Relaxed structures from a DFT study of C on Si's site at the perfect screw dislocation in Si (Fd-3m)

They can include metastable forms and reference structures, such as a clean host or a free molecule. Learned potentials proposed many of the starting structures, and made any amorphous part.

The defect in the dipole's cell (CSi575), relaxed in r2SCAN:
576
Lattice="20.3435 -18.8596 1.9249 19.8426 18.8596 -1.9245 0 0 15.3992" pbc="T T T"
Si 28.892 9.806 -0.956
Si 13.283 8.966 -0.685
Si 26.655 9.07 -0.733
Si 13.278 6.611 -0.623
Si 24.408 13.008 -0.574
Si 17.759 5.885 -0.458
Si 24.438 5.926 -0.53
Si 19.969 9.044 -0.491
Si 15.499 9.78 -0.55
Si 22.192 9.846 -0.534
Si 15.491 12.137 -0.518
Si 22.183 12.205 -0.483
Si 19.979 6.688 -0.448
Si 17.71 12.942 -0.442
Si 17.789 3.529 -0.318
Si 17.691 15.297 -0.311
Si 19.904 16.107 -0.291
Si 13.57 -0.453 0.05
Si 15.735 0.365 -0.027
Si 39.062 0.386 0.008
Si 19.851 18.457 -0.047
Si 5.594 0.441 0.08
Si 28.796 0.522 0.287
Si 24.659 -3.502 0.397
Si 13.504 -2.813 0.359
Si 5.486 2.787 0.358
Si 34.519 3.45 0.386
Si 26.885 -2.694 0.542
Si 32.324 2.576 0.541
Si 11.317 -3.705 0.642
Si 7.717 3.513 0.607
Si 11.306 -6.025 0.717
Si 7.712 5.889 0.703
Si 29.192 -6.61 0.847
Si 30.02 6.654 0.844
Si 29.172 -8.992 0.92
Si 30.024 9.017 0.919
Si 9.054 -6.693 1.043
Si 9.925 6.66 1.05
Si 9.928 9.026 0.972
Si 31.427 -5.824 1.201
Si 27.756 3.677 1.244
Si 27.766 5.997 1.17
Si 12.162 9.763 1.195
Si 25.544 9.847 1.24
Si 14.408 5.848 1.349
Si 25.541 12.212 1.301
Si 14.343 12.999 1.34
Si 31.681 -3.423 1.35
Si 6.757 -2.667 1.378
Si 12.203 2.679 1.351
Si 16.627 6.655 1.443
Si 23.322 6.709 1.406
Si 16.619 9.014 1.392
Si 23.315 9.066 1.374
Si 18.841 9.813 1.433
Si 4.536 -3.488 1.5
C 33.579 -2.801 1.533
Si 25.568 2.793 1.531
Si 14.424 3.489 1.495
Si 21.101 5.907 1.484
Si 18.829 12.168 1.474
Si 21.049 12.97 1.466
Si 10.284 -0.551 1.603
Si 18.914 2.741 1.641
Si 21.126 3.551 1.618
Si 21.016 15.324 1.605
Si 33.494 -0.803 1.737
Si 25.509 0.434 1.843
Si 23.343 -0.38 1.92
Si 35.651 0.268 1.896
Si 2.197 0.417 1.906
Si 12.404 0.354 1.883
Si 18.989 0.389 1.906
Si 16.783 -0.43 1.956
Si 6.674 -0.34 2.027
Si 19.153 -16.126 2.179
Si 21.365 -15.306 2.202
Si 21.288 -3.538 2.211
Si 16.834 -2.784 2.187
Si 21.348 -12.951 2.332
Si 19.091 -6.703 2.339
Si 14.62 -3.591 2.29
Si 23.503 -2.723 2.258
Si 35.617 2.637 2.256
Si 4.36 3.576 2.284
Si 16.879 -12.231 2.371
Si 23.567 -12.145 2.408
Si 16.875 -9.87 2.423
Si 23.572 -9.786 2.44
Si 19.097 -9.061 2.381
Si 14.632 -5.947 2.419
Si 21.31 -5.893 2.35
Si 14.657 -13.043 2.463
Si 25.804 -6.62 2.514
Si 10.152 -2.776 2.51
Si 12.414 -9.097 2.621
Si 25.793 -8.976 2.579
Si 12.417 -6.747 2.629
Si 28.112 -3.486 2.554
Si 31.16 3.461 2.554
Si 28.043 -5.85 2.705
Si 8.812 2.87 2.655
Si 31.156 5.83 2.694
Si 28.817 0.552 2.808
Si 8.709 0.563 2.93
Si 28.893 9.821 2.899
Si 7.932 -5.871 3.034
Si 11.058 5.856 3.044
Si 32.511 -6.748 3.109
Si 28.911 2.857 3.083
Si 26.661 9.07 3.144
Si 7.942 -3.501 3.153
Si 34.546 -3.472 3.171
Si 30.34 -2.754 3.2
Si 11.06 3.488 3.183
Si 13.283 6.642 3.233
Si 26.662 6.712 3.156
Si 13.274 9.006 3.169
Si 24.438 5.932 3.329
Si 15.486 9.83 3.279
Si 22.187 9.84 3.314
Si 15.468 12.205 3.297
Si 24.403 12.998 3.265
Si 17.752 5.878 3.39
Si 19.973 6.682 3.398
Si 19.965 9.039 3.356
Si 22.18 12.198 3.364
Si 17.701 12.953 3.401
Si 36.831 -2.783 3.496
Si 3.385 -2.719 3.484
Si 15.563 2.701 3.477
Si 17.778 3.52 3.528
Si 24.456 3.578 3.455
Si 17.628 15.304 3.504
Si 19.86 16.108 3.545
Si 22.245 2.77 3.564
Si 26.782 -0.341 3.714
Si 3.239 -0.378 3.821
Si 36.874 -0.44 3.77
Si 32.532 0.259 3.784
Si 15.606 0.357 3.831
Si 22.295 0.419 3.832
Si 39.078 0.381 3.829
Si 19.823 18.456 3.826
Si 13.381 -0.459 3.931
Si 20.104 -0.398 3.861
Si 5.405 0.436 3.899
Si 22.494 -16.093 4.099
Si 18.002 -15.386 4.136
Si 17.957 -3.569 4.126
Si 20.169 -2.751 4.105
Si 30.393 -0.554 4.144
Si 24.675 -3.486 4.234
Si 13.49 -2.805 4.209
Si 5.471 2.795 4.21
Si 34.514 3.463 4.24
Si 17.992 -13.018 4.274
Si 24.688 -12.93 4.335
Si 20.216 -12.195 4.266
Si 20.218 -9.833 4.307
Si 22.443 -9.021 4.35
Si 15.757 -6.73 4.331
Si 22.444 -6.659 4.298
Si 17.975 -5.925 4.257
Si 26.91 -2.667 4.344
Si 13.539 -12.251 4.431
Si 15.758 -9.088 4.363
Si 24.67 -5.849 4.395
Si 32.314 2.613 4.355
Si 26.911 -12.147 4.507
Si 13.54 -9.896 4.498
Si 26.914 -9.791 4.521
Si 11.257 -3.529 4.458
Si 7.656 3.686 4.495
Si 11.265 -5.905 4.554
Si 7.669 6.006 4.57
Si 29.153 -6.68 4.698
Si 30.021 6.642 4.684
Si 29.142 -9.038 4.768
Si 9.929 9.029 4.825
Si 30.021 9.007 4.762
Si 9.049 -6.673 4.901
Si 9.921 6.671 4.897
Si 31.404 -6.017 5.021
Si 27.805 5.88 5.032
Si 31.415 -3.698 5.102
Si 27.815 3.505 5.129
Si 12.156 9.782 5.073
Si 25.528 9.871 5.088
Si 6.766 -2.699 5.199
Si 12.213 2.652 5.229
Si 14.406 5.839 5.195
Si 16.61 9.033 5.226
Si 23.307 9.069 5.226
Si 25.525 12.225 5.156
Si 4.542 -3.504 5.339
Si 33.596 -2.804 5.289
Si 14.433 3.475 5.348
Si 21.093 5.912 5.334
Si 16.622 6.666 5.284
Si 23.312 6.712 5.258
Si 18.839 9.816 5.278
Si 18.828 12.173 5.318
Si 14.375 12.928 5.25
Si 21.05 12.975 5.31
Si 25.583 2.785 5.38
Si 21.006 15.331 5.438
Si 8.689 0.532 5.452
Si 18.905 2.745 5.488
Si 21.117 3.557 5.464
Si 33.657 -0.461 5.674
Si 6.57 -0.373 5.732
Si 18.969 0.391 5.733
Si 25.695 0.441 5.659
Si 16.78 -0.433 5.759
Si 23.47 -0.372 5.76
Si 2.189 0.412 5.804
Si 35.824 0.352 5.754
Si 12.301 0.325 5.877
Si 19.16 -16.131 6.021
Si 21.372 -15.317 6.044
Si 16.829 -2.784 6.027
Si 14.617 -3.596 6.135
Si 21.306 -3.529 6.059
Si 23.529 -2.716 6.106
Si 35.674 2.692 6.098
Si 4.354 3.572 6.139
Si 21.352 -12.961 6.179
Si 16.879 -12.224 6.222
Si 19.1 -9.055 6.232
Si 19.097 -6.696 6.19
Si 21.318 -5.886 6.2
Si 14.658 -13.034 6.318
Si 23.571 -12.155 6.257
Si 16.878 -9.864 6.272
Si 23.567 -9.798 6.29
Si 14.632 -5.951 6.26
Si 12.408 -9.095 6.442
Si 25.794 -9.014 6.423
Si 12.409 -6.737 6.43
Si 25.791 -6.651 6.36
Si 28.021 -3.499 6.411
Si 8.821 2.755 6.362
Si 31.132 3.45 6.414
Si 10.159 -2.885 6.505
Si 31.139 5.827 6.543
Si 28.016 -5.866 6.55
Si 30.365 -0.578 6.659
Si 28.891 9.808 6.742
Si 10.266 -0.578 6.78
Si 7.914 -5.866 6.894
Si 30.264 -2.883 6.943
Si 11.041 5.849 6.888
Si 32.5 -6.723 7.011
Si 7.909 -3.5 7.034
Si 11.028 3.48 7.006
Si 26.653 6.722 6.958
Si 13.281 8.972 7.015
Si 26.654 9.071 6.966
Si 28.921 2.751 7.075
Si 13.277 6.616 7.077
Si 24.401 13.009 7.127
Si 17.752 5.9 7.241
Si 24.437 5.927 7.169
Si 19.962 9.05 7.209
Si 15.497 9.789 7.15
Si 22.186 9.85 7.166
Si 15.495 12.146 7.184
Si 22.175 12.209 7.218
Si 34.699 -3.583 7.261
Si 3.391 -2.721 7.32
Si 15.58 2.711 7.335
Si 24.452 3.571 7.299
Si 19.976 6.693 7.251
Si 17.714 12.939 7.258
Si 36.906 -2.783 7.405
Si 22.239 2.768 7.403
Si 17.786 3.54 7.381
Si 17.684 15.291 7.387
Si 19.895 16.106 7.409
Si 32.399 0.321 7.552
Si 22.292 0.414 7.635
Si 13.57 -0.451 7.749
Si 3.365 -0.378 7.678
Si 20.085 -0.4 7.685
Si 26.668 -0.372 7.708
Si 36.867 -0.434 7.673
Si 15.735 0.367 7.672
Si 39.056 0.385 7.705
Si 19.845 18.457 7.652
Si 5.591 0.439 7.78
Si 20.168 -2.752 7.948
Si 22.484 -16.094 7.959
Si 18.039 -15.344 7.98
Si 17.952 -3.565 7.971
Si 28.787 0.529 7.987
Si 18.013 -12.99 8.12
Si 20.231 -12.181 8.111
Si 22.441 -6.662 8.15
Si 17.97 -5.922 8.105
Si 24.652 -3.503 8.098
Si 13.504 -2.812 8.058
Si 5.484 2.784 8.057
Si 34.527 3.466 8.082
Si 24.688 -12.931 8.195
Si 20.224 -9.825 8.155
Si 15.753 -9.088 8.212
Si 22.445 -9.019 8.199
Si 15.749 -6.729 8.181
Si 24.665 -5.861 8.245
Si 26.872 -2.695 8.241
Si 32.309 2.643 8.205
Si 13.525 -12.243 8.281
Si 13.525 -9.875 8.345
Si 11.318 -3.704 8.342
Si 7.716 3.51 8.308
Si 26.903 -12.129 8.405
Si 26.908 -9.777 8.399
Si 11.306 -6.024 8.416
Si 7.709 5.885 8.404
Si 29.146 -6.669 8.545
Si 30.019 6.656 8.539
Si 29.144 -9.033 8.621
Si 30.024 9.017 8.616
Si 9.054 -6.691 8.742
Si 9.925 9.02 8.674
Si 9.924 6.655 8.752
Si 31.359 -5.9 8.892
Si 27.754 3.681 8.943
Si 27.765 6 8.868
Si 12.16 9.767 8.897
Si 25.543 9.847 8.939
Si 31.354 -3.526 8.99
Si 14.407 5.852 9.049
Si 25.539 12.212 9
Si 6.746 -2.669 9.08
Si 12.203 2.681 9.052
Si 16.623 6.668 9.147
Si 23.322 6.709 9.105
Si 16.611 9.032 9.104
Si 23.313 9.067 9.073
Si 18.837 9.817 9.137
Si 14.375 12.925 9.104
Si 4.519 -3.488 9.202
Si 33.583 -2.802 9.232
Si 25.568 2.793 9.23
Si 14.424 3.492 9.194
Si 21.101 5.908 9.182
Si 18.823 12.172 9.183
Si 21.042 12.973 9.171
Si 10.284 -0.55 9.302
Si 18.913 2.743 9.338
Si 21.127 3.551 9.316
Si 20.992 15.325 9.32
Si 33.475 -0.46 9.5
Si 25.504 0.434 9.543
Si 23.339 -0.38 9.62
Si 2.192 0.416 9.605
Si 12.403 0.355 9.583
Si 18.989 0.39 9.604
Si 35.698 0.358 9.603
Si 16.784 -0.43 9.654
Si 6.671 -0.341 9.728
Si 19.156 -16.123 9.877
Si 21.367 -15.306 9.899
Si 21.289 -3.537 9.912
Si 16.837 -2.784 9.884
Si 21.347 -12.951 10.031
Si 19.093 -6.7 10.038
Si 14.623 -3.591 9.988
Si 23.502 -2.721 9.962
Si 35.657 2.701 9.958
Si 4.36 3.576 9.984
Si 16.882 -12.223 10.069
Si 23.566 -12.147 10.108
Si 16.877 -9.864 10.121
Si 23.567 -9.788 10.141
Si 19.099 -9.057 10.08
Si 14.633 -5.947 10.118
Si 21.312 -5.891 10.051
Si 14.66 -13.031 10.158
Si 25.794 -6.626 10.218
Si 10.15 -2.776 10.209
Si 12.415 -9.098 10.318
Si 25.787 -8.981 10.28
Si 12.418 -6.748 10.327
Si 28.045 -3.495 10.289
Si 31.156 3.474 10.253
Si 28.031 -5.862 10.409
Si 8.811 2.869 10.355
Si 31.155 5.838 10.392
Si 28.806 0.559 10.507
Si 8.707 0.561 10.63
Si 28.896 9.814 10.601
Si 7.932 -5.874 10.735
Si 11.058 5.855 10.746
Si 32.506 -6.742 10.819
Si 28.909 2.864 10.783
Si 26.662 9.069 10.844
Si 7.939 -3.503 10.852
Si 30.25 -2.775 10.937
Si 11.06 3.486 10.884
Si 13.283 6.642 10.934
Si 26.664 6.712 10.856
Si 13.276 9.006 10.873
Si 24.439 5.932 11.028
Si 15.488 9.823 11.021
Si 22.188 9.84 11.014
Si 24.403 12.997 10.965
Si 17.753 5.877 11.088
Si 19.974 6.681 11.098
Si 19.965 9.038 11.057
Si 15.467 12.196 11.072
Si 22.179 12.197 11.064
Si 17.698 12.952 11.119
Si 34.701 -3.585 11.193
Si 3.368 -2.72 11.191
Si 15.564 2.7 11.175
Si 17.779 3.518 11.226
Si 24.457 3.577 11.155
Si 36.909 -2.783 11.258
Si 22.245 2.77 11.263
Si 17.62 15.302 11.278
Si 19.853 16.109 11.288
Si 26.776 -0.343 11.415
Si 3.235 -0.377 11.521
Si 36.871 -0.43 11.48
Si 32.499 0.347 11.547
Si 15.607 0.356 11.529
Si 22.294 0.419 11.532
Si 39.077 0.386 11.532
Si 19.824 18.46 11.53
Si 13.381 -0.46 11.63
Si 20.103 -0.398 11.559
Si 5.402 0.435 11.6
Si 22.493 -16.093 11.799
Si 18.031 -15.346 11.835
Si 17.955 -3.569 11.826
Si 20.167 -2.751 11.805
Si 30.38 -0.554 11.835
Si 13.49 -2.806 11.906
Si 5.47 2.796 11.91
Si 34.52 3.481 11.945
Si 18.008 -12.989 11.974
Si 24.688 -12.929 12.035
Si 20.229 -12.179 11.966
Si 20.224 -9.821 12.008
Si 15.757 -6.729 12.031
Si 22.446 -6.653 12.002
Si 17.976 -5.924 11.956
Si 24.658 -3.48 11.953
Si 13.541 -12.248 12.131
Si 15.758 -9.086 12.062
Si 22.448 -9.013 12.052
Si 24.671 -5.843 12.1
Si 26.887 -2.662 12.082
Si 32.301 2.667 12.085
Si 26.911 -12.147 12.208
Si 13.54 -9.894 12.198
Si 26.914 -9.791 12.222
Si 11.256 -3.531 12.155
Si 7.656 3.687 12.195
Si 11.266 -5.907 12.252
Si 7.671 6.007 12.27
Si 29.155 -6.679 12.401
Si 30.028 6.628 12.395
Si 29.143 -9.038 12.47
Si 9.933 9.033 12.526
Si 30.024 8.997 12.467
Si 9.051 -6.679 12.601
Si 9.922 6.673 12.598
Si 31.406 -6.014 12.734
Si 27.805 5.878 12.734
Si 31.416 -3.694 12.81
Si 27.815 3.504 12.831
Si 12.16 9.782 12.775
Si 25.53 9.87 12.788
Si 6.766 -2.699 12.897
Si 12.213 2.65 12.928
Si 14.408 5.835 12.895
Si 16.62 9.01 12.94
Si 23.31 9.067 12.924
Si 25.527 12.224 12.854
Si 4.542 -3.505 13.037
Si 14.433 3.471 13.047
Si 21.094 5.91 13.032
Si 16.628 6.649 12.99
Si 23.314 6.71 12.957
Si 18.844 9.811 12.982
Si 18.833 12.169 13.025
Si 14.346 13.001 13.013
Si 21.055 12.974 13.014
Si 25.582 2.785 13.082
Si 33.589 -2.815 13.172
Si 8.688 0.531 13.152
Si 18.906 2.742 13.186
Si 21.118 3.555 13.164
Si 21.026 15.33 13.151
Si 33.661 -0.458 13.382
Si 6.569 -0.374 13.431
Si 18.969 0.388 13.432
Si 25.694 0.441 13.36
Si 16.78 -0.434 13.459
Si 23.467 -0.371 13.462
Si 2.191 0.415 13.505
Si 35.827 0.356 13.466
Si 12.301 0.323 13.576
Si 19.164 -16.124 13.722
Si 21.376 -15.312 13.746
Si 16.826 -2.785 13.726
Si 14.615 -3.597 13.834
Si 21.295 -3.527 13.765
Si 23.514 -2.713 13.817
Si 35.674 2.695 13.801
Si 4.358 3.58 13.841
Si 21.356 -12.956 13.88
Si 16.884 -12.215 13.923
Si 19.101 -9.051 13.933
Si 19.096 -6.694 13.892
Si 21.317 -5.884 13.902
Si 14.663 -13.022 14.02
Si 23.576 -12.149 13.958
Si 16.879 -9.857 13.974
Si 23.573 -9.792 13.991
Si 14.631 -5.953 13.96
Si 12.408 -9.098 14.143
Si 25.801 -9.005 14.124
Si 12.408 -6.739 14.131
Si 25.801 -6.641 14.063
Si 28.076 -3.493 14.142
Si 8.82 2.755 14.061
Si 10.161 -2.886 14.202
Si 31.144 3.429 14.152
Si 28.031 -5.853 14.256
Si 30.369 -0.59 14.35
Si 31.147 5.813 14.262
Si 10.266 -0.58 14.479
Si 7.916 -5.869 14.592
Si 11.041 5.848 14.587
Si 32.508 -6.723 14.722
Si 7.912 -3.502 14.731
Si 30.357 -2.883 14.706
Si 11.028 3.479 14.706
Si 26.654 6.721 14.659
Si 28.92 2.743 14.776
Si 3.404 -2.72 15.023
Si 15.58 2.708 15.035
Si 24.452 3.571 15
Si 22.238 2.769 15.104
Si 36.824 -2.779 15.171
Si 34.54 -3.477 15.284
Si 32.41 0.228 15.288
Si 22.292 0.415 15.337
Si 3.369 -0.376 15.378
Si 20.084 -0.4 15.387
Si 26.674 -0.373 15.408
Si 36.875 -0.434 15.382
Si 22.487 -16.089 15.661
Si 18.04 -15.342 15.681
Si 17.946 -3.565 15.674
Si 20.159 -2.751 15.652
Si 18.014 -12.988 15.821
Si 20.232 -12.179 15.812
Si 22.443 -6.66 15.85
Si 17.967 -5.922 15.806
Si 24.697 -12.919 15.895
Si 20.226 -9.824 15.855
Si 15.752 -9.088 15.915
Si 22.447 -9.017 15.899
Si 15.747 -6.729 15.883
Si 24.667 -5.859 15.945
Si 13.527 -12.243 15.987
Si 13.524 -9.876 16.048
Si 26.915 -12.111 16.105
Si 26.93 -9.752 16.099
